Relaxed structures: Pm-3m ScRh3(111) on P63/mmc Os(0001)

1 cell of ScRh3(111) on 4 of Os(0001), with [01-1] along [11-20]; the film is strained by −0.8% and −0.8% in the plane and +0.7% along its normal. The learned potential PET-MAD placed the film on the substrate, for up to three pairs of terminations. DFT then relaxed up to 6 Å on each side of the interface, with the rest of the substrate held and the rest of the film rigid, and the same atoms of each slab alone.

The interface (24 Os, 18 Rh and 6 Sc atoms), relaxed in r2SCAN+rVV10:
48
Lattice="5.4569 0 0 -2.7285 4.7258 0 0 0 38.4" pbc="T T F"
Os 0.003 1.578 7.077
Os 2.732 1.578 7.077
Os -1.361 3.941 7.077
Os 1.368 3.941 7.077
Os 1.367 0.789 9.165
Os 4.096 0.789 9.165
Os 0.003 3.152 9.165
Os 2.731 3.152 9.165
Os 0.001 1.576 11.345
Os 2.729 1.576 11.345
Os -1.364 3.938 11.345
Os 1.365 3.938 11.345
Os 1.347 0.798 13.531
Os 4.076 0.796 13.513
Os -0.015 3.162 13.513
Os 2.711 3.161 13.517
Os 0.006 1.572 15.663
Os 2.709 1.572 15.656
Os 1.358 3.942 15.69
Os -1.371 3.958 15.656
Os 4.077 0.802 17.763
Os -0.02 3.158 17.763
Os 2.723 3.154 17.766
Os 1.354 0.794 17.861
Rh -0.017 1.585 19.982
Rh 2.726 1.584 19.978
Rh -1.372 3.937 19.978
Sc 1.357 3.943 20.182
Sc 1.359 0.79 22.29
Rh 4.085 0.798 22.303
Rh 2.73 3.149 22.301
Rh -0.014 3.151 22.303
Rh 0.001 0.005 24.549
Rh 2.716 0.006 24.55
Rh 1.36 2.358 24.549
Sc 4.089 2.365 24.548
Rh 0 1.575 26.81
Rh 2.727 1.575 26.812
Rh -1.365 3.938 26.811
Sc 1.363 3.938 26.811
Sc 1.359 0.788 29.028
Rh 4.09 0.8 29.063
Rh -0.013 3.144 29.06
Rh 2.737 3.144 29.062
Rh 0.003 0.006 31.237
Rh 2.719 0.007 31.233
Rh 1.362 2.358 31.237
Sc 4.09 2.365 31.324

The strained slab of Pm-3m ScRh3(111) alone (18 Rh and 6 Sc atoms), relaxed in r2SCAN+rVV10:
24
Lattice="5.4569 0 0 -2.7285 4.7258 0 0 0 25.6" pbc="T T F"
Rh 0.014 1.561 7.244
Rh 2.719 1.562 7.248
Rh -1.363 3.943 7.248
Sc 1.365 3.931 7.164
Rh 4.087 0.77 9.419
Rh 0.006 3.154 9.419
Rh 2.707 3.156 9.42
Sc 1.358 0.785 9.451
Rh 1.358 2.357 11.663
Sc 4.088 2.359 11.681
Rh -0.009 4.724 11.66
Rh 2.724 4.723 11.663
Rh -0.002 1.569 13.927
Rh 2.725 1.569 13.929
Rh -1.367 3.932 13.929
Sc 1.361 3.932 13.929
Sc 1.357 0.781 16.145
Rh 4.088 0.794 16.18
Rh -0.014 3.137 16.178
Rh 2.735 3.137 16.179
Rh 2.717 0.001 18.351
Rh 1.36 2.351 18.354
Sc 4.088 2.359 18.442
Rh -2.728 4.725 18.354
